Relaxed crystal structures

Cu7AuP16 (P1), relaxed in r2SCAN:
{"group": "P1", "cell": {"a": 7.566, "b": 7.584, "c": 7.52, "alpha": 107.08, "beta": 79.51, "gamma": 107.43}, "sites": [["Au", "1a", 0.3399, 0.6102, 0.4053], ["Cu", "1a", 0.6571, 0.4204, 0.617], ["Cu", "1a", 0.1109, 0.9212, 0.6621], ["Cu", "1a", 0.8825, 0.0847, 0.3417], ["Cu", "1a", 0.8437, 0.5781, 0.8814], ["Cu", "1a", 0.1623, 0.4134, 0.115], ["Cu", "1a", 0.6125, 0.9188, 0.1593], ["Cu", "1a", 0.384, 0.0709, 0.8354], ["P", "1a", 0.9122, 0.2983, 0.636], ["P", "1a", 0.0761, 0.7109, 0.3702], ["P", "1a", 0.3688, 0.1983, 0.5874], ["P", "1a", 0.6493, 0.8142, 0.4167], ["P", "1a", 0.1036, 0.9247, 0.2177], ["P", "1a", 0.8939, 0.0834, 0.7872], ["P", "1a", 0.7755, 0.5827, 0.3946], ["P", "1a", 0.2182, 0.413, 0.6159], ["P", "1a", 0.4127, 0.2891, 0.1201], ["P", "1a", 0.5881, 0.699, 0.8691], ["P", "1a", 0.8687, 0.2083, 0.093], ["P", "1a", 0.1331, 0.7977, 0.9114], ["P", "1a", 0.6089, 0.9192, 0.7253], ["P", "1a", 0.3925, 0.0802, 0.2771], ["P", "1a", 0.2801, 0.5816, 0.9008], ["P", "1a", 0.7179, 0.4198, 0.1052]]}

Cu7InP16 (P1), relaxed in r2SCAN:
{"group": "P1", "cell": {"a": 8.485, "b": 7.758, "c": 7.35, "alpha": 108.03, "beta": 76.28, "gamma": 113.87}, "sites": [["In", "1a", 0.3646, 0.5648, 0.3124], ["Cu", "1a", 0.6144, 0.4539, 0.6501], ["Cu", "1a", 0.1008, 0.9247, 0.6761], ["Cu", "1a", 0.9181, 0.0817, 0.3114], ["Cu", "1a", 0.894, 0.541, 0.8384], ["Cu", "1a", 0.1023, 0.4554, 0.1495], ["Cu", "1a", 0.6105, 0.9288, 0.1747], ["Cu", "1a", 0.4028, 0.053, 0.8046], ["P", "1a", 0.953, 0.29, 0.6127], ["P", "1a", 0.0458, 0.7089, 0.3789], ["P", "1a", 0.3601, 0.1917, 0.5912], ["P", "1a", 0.6733, 0.8126, 0.4016], ["P", "1a", 0.116, 0.9255, 0.2092], ["P", "1a", 0.8934, 0.0716, 0.778], ["P", "1a", 0.7657, 0.5827, 0.3967], ["P", "1a", 0.2364, 0.4013, 0.6085], ["P", "1a", 0.4621, 0.2691, 0.0971], ["P", "1a", 0.5544, 0.7008, 0.8815], ["P", "1a", 0.8561, 0.1983, 0.0896], ["P", "1a", 0.1527, 0.7969, 0.897], ["P", "1a", 0.6151, 0.9192, 0.715], ["P", "1a", 0.3948, 0.0658, 0.2787], ["P", "1a", 0.2657, 0.5826, 0.9035], ["P", "1a", 0.7403, 0.4111, 0.0916]]}

KCu7P16 (P1), relaxed in r2SCAN:
{"group": "P1", "cell": {"a": 8.431, "b": 7.699, "c": 7.352, "alpha": 106.99, "beta": 77.61, "gamma": 110.99}, "sites": [["K", "1a", 0.3549, 0.6397, 0.3519], ["Cu", "1a", 0.6108, 0.4604, 0.6384], ["Cu", "1a", 0.0752, 0.9002, 0.6852], ["Cu", "1a", 0.929, 0.1009, 0.3246], ["Cu", "1a", 0.8932, 0.5475, 0.8546], ["Cu", "1a", 0.0768, 0.4517, 0.1332], ["Cu", "1a", 0.6178, 0.9382, 0.1728], ["Cu", "1a", 0.3879, 0.0498, 0.8118], ["P", "1a", 0.9523, 0.2953, 0.6282], ["P", "1a", 0.0348, 0.7054, 0.3792], ["P", "1a", 0.3673, 0.1969, 0.593], ["P", "1a", 0.7017, 0.8513, 0.4055], ["P", "1a", 0.1172, 0.9323, 0.2178], ["P", "1a", 0.8812, 0.0704, 0.7889], ["P", "1a", 0.7582, 0.5937, 0.392], ["P", "1a", 0.2291, 0.3983, 0.622], ["P", "1a", 0.4396, 0.2767, 0.101], ["P", "1a", 0.5598, 0.7049, 0.8808], ["P", "1a", 0.8419, 0.1998, 0.0954], ["P", "1a", 0.1503, 0.7961, 0.9085], ["P", "1a", 0.6113, 0.9248, 0.715], ["P", "1a", 0.3946, 0.0736, 0.2787], ["P", "1a", 0.2736, 0.5831, 0.9104], ["P", "1a", 0.7178, 0.4128, 0.0927]]}

LiCu7P16 (P1), no spin, relaxed in r2SCAN:
{"group": "P1", "cell": {"a": 7.573, "b": 7.522, "c": 7.491, "alpha": 107.11, "beta": 79.47, "gamma": 107.11}, "sites": [["Li", "1a", 0.3544, 0.5984, 0.3834], ["Cu", "1a", 0.6539, 0.4219, 0.6176], ["Cu", "1a", 0.111, 0.9133, 0.6577], ["Cu", "1a", 0.888, 0.0847, 0.3427], ["Cu", "1a", 0.8437, 0.578, 0.8807], ["Cu", "1a", 0.1567, 0.4233, 0.1252], ["Cu", "1a", 0.6183, 0.9224, 0.1578], ["Cu", "1a", 0.3809, 0.0716, 0.8366], ["P", "1a", 0.9141, 0.3012, 0.636], ["P", "1a", 0.0773, 0.6959, 0.3637], ["P", "1a", 0.3672, 0.1981, 0.5879], ["P", "1a", 0.6549, 0.8195, 0.4145], ["P", "1a", 0.1059, 0.9204, 0.2205], ["P", "1a", 0.8936, 0.081, 0.7835], ["P", "1a", 0.7739, 0.5839, 0.395], ["P", "1a", 0.2187, 0.4157, 0.6112], ["P", "1a", 0.4093, 0.2911, 0.1239], ["P", "1a", 0.5872, 0.6993, 0.8684], ["P", "1a", 0.8672, 0.2044, 0.0908], ["P", "1a", 0.1332, 0.797, 0.9125], ["P", "1a", 0.6078, 0.9202, 0.722], ["P", "1a", 0.3936, 0.078, 0.2784], ["P", "1a", 0.2802, 0.5796, 0.8991], ["P", "1a", 0.7159, 0.4193, 0.1054]]}

Cu7TlP16 (P1), relaxed in r2SCAN:
{"group": "P1", "cell": {"a": 8.506, "b": 7.774, "c": 7.37, "alpha": 107.79, "beta": 76.47, "gamma": 113.11}, "sites": [["Tl", "1a", 0.3588, 0.5901, 0.3222], ["Cu", "1a", 0.6082, 0.4558, 0.644], ["Cu", "1a", 0.0978, 0.9202, 0.6772], ["Cu", "1a", 0.923, 0.0871, 0.3167], ["Cu", "1a", 0.898, 0.5394, 0.8476], ["Cu", "1a", 0.0918, 0.4551, 0.1423], ["Cu", "1a", 0.6123, 0.9306, 0.174], ["Cu", "1a", 0.3996, 0.0507, 0.8071], ["P", "1a", 0.9549, 0.29, 0.619], ["P", "1a", 0.0402, 0.7081, 0.3796], ["P", "1a", 0.3601, 0.1889, 0.5921], ["P", "1a", 0.6873, 0.8289, 0.403], ["P", "1a", 0.1174, 0.927, 0.2116], ["P", "1a", 0.8903, 0.07, 0.7824], ["P", "1a", 0.762, 0.5869, 0.3948], ["P", "1a", 0.2351, 0.3975, 0.6134], ["P", "1a", 0.4552, 0.2684, 0.0988], ["P", "1a", 0.5559, 0.7032, 0.8795], ["P", "1a", 0.8516, 0.1973, 0.0926], ["P", "1a", 0.1525, 0.7961, 0.9], ["P", "1a", 0.616, 0.9216, 0.7144], ["P", "1a", 0.3948, 0.0663, 0.2784], ["P", "1a", 0.2685, 0.5835, 0.903], ["P", "1a", 0.7323, 0.4089, 0.0935]]}

NaCu7P16 (P1), relaxed in r2SCAN:
{"group": "P1", "cell": {"a": 7.753, "b": 7.535, "c": 7.47, "alpha": 106.91, "beta": 79.26, "gamma": 107.29}, "sites": [["Na", "1a", 0.3726, 0.6288, 0.3803], ["Cu", "1a", 0.646, 0.4308, 0.621], ["Cu", "1a", 0.1015, 0.9066, 0.6621], ["Cu", "1a", 0.9095, 0.0996, 0.3365], ["Cu", "1a", 0.8519, 0.5743, 0.872], ["Cu", "1a", 0.1462, 0.4191, 0.1257], ["Cu", "1a", 0.6244, 0.9269, 0.1621], ["Cu", "1a", 0.3803, 0.0613, 0.8277], ["P", "1a", 0.9232, 0.3051, 0.6369], ["P", "1a", 0.0657, 0.6933, 0.3632], ["P", "1a", 0.3698, 0.1964, 0.5875], ["P", "1a", 0.6906, 0.8451, 0.4147], ["P", "1a", 0.1124, 0.9221, 0.2185], ["P", "1a", 0.8922, 0.0809, 0.7855], ["P", "1a", 0.7708, 0.5876, 0.3924], ["P", "1a", 0.221, 0.411, 0.6166], ["P", "1a", 0.412, 0.2832, 0.1152], ["P", "1a", 0.5875, 0.6998, 0.8693], ["P", "1a", 0.8635, 0.2069, 0.0905], ["P", "1a", 0.1382, 0.7939, 0.9115], ["P", "1a", 0.612, 0.9224, 0.7206], ["P", "1a", 0.3965, 0.0744, 0.2767], ["P", "1a", 0.2837, 0.5785, 0.9029], ["P", "1a", 0.7133, 0.4193, 0.1014]]}

Cu7AgP16 (P1), relaxed in r2SCAN:
{"group": "P1", "cell": {"a": 7.611, "b": 7.55, "c": 7.517, "alpha": 107.16, "beta": 79.37, "gamma": 107.33}, "sites": [["Ag", "1a", 0.352, 0.6058, 0.3895], ["Cu", "1a", 0.6554, 0.4227, 0.6171], ["Cu", "1a", 0.1115, 0.9177, 0.6583], ["Cu", "1a", 0.8869, 0.0869, 0.3403], ["Cu", "1a", 0.8461, 0.578, 0.8787], ["Cu", "1a", 0.1547, 0.4185, 0.1175], ["Cu", "1a", 0.6139, 0.919, 0.1591], ["Cu", "1a", 0.3829, 0.0708, 0.8338], ["P", "1a", 0.9147, 0.3002, 0.6358], ["P", "1a", 0.0759, 0.705, 0.3644], ["P", "1a", 0.3689, 0.198, 0.5861], ["P", "1a", 0.6591, 0.822, 0.4163], ["P", "1a", 0.106, 0.9248, 0.2171], ["P", "1a", 0.894, 0.0818, 0.785], ["P", "1a", 0.776, 0.5844, 0.3936], ["P", "1a", 0.2186, 0.4132, 0.6147], ["P", "1a", 0.4132, 0.291, 0.1199], ["P", "1a", 0.5875, 0.6986, 0.8676], ["P", "1a", 0.8673, 0.2066, 0.0909], ["P", "1a", 0.1347, 0.7982, 0.9101], ["P", "1a", 0.6095, 0.9206, 0.7238], ["P", "1a", 0.3935, 0.0795, 0.2759], ["P", "1a", 0.2807, 0.5811, 0.8994], ["P", "1a", 0.718, 0.4202, 0.1039]]}
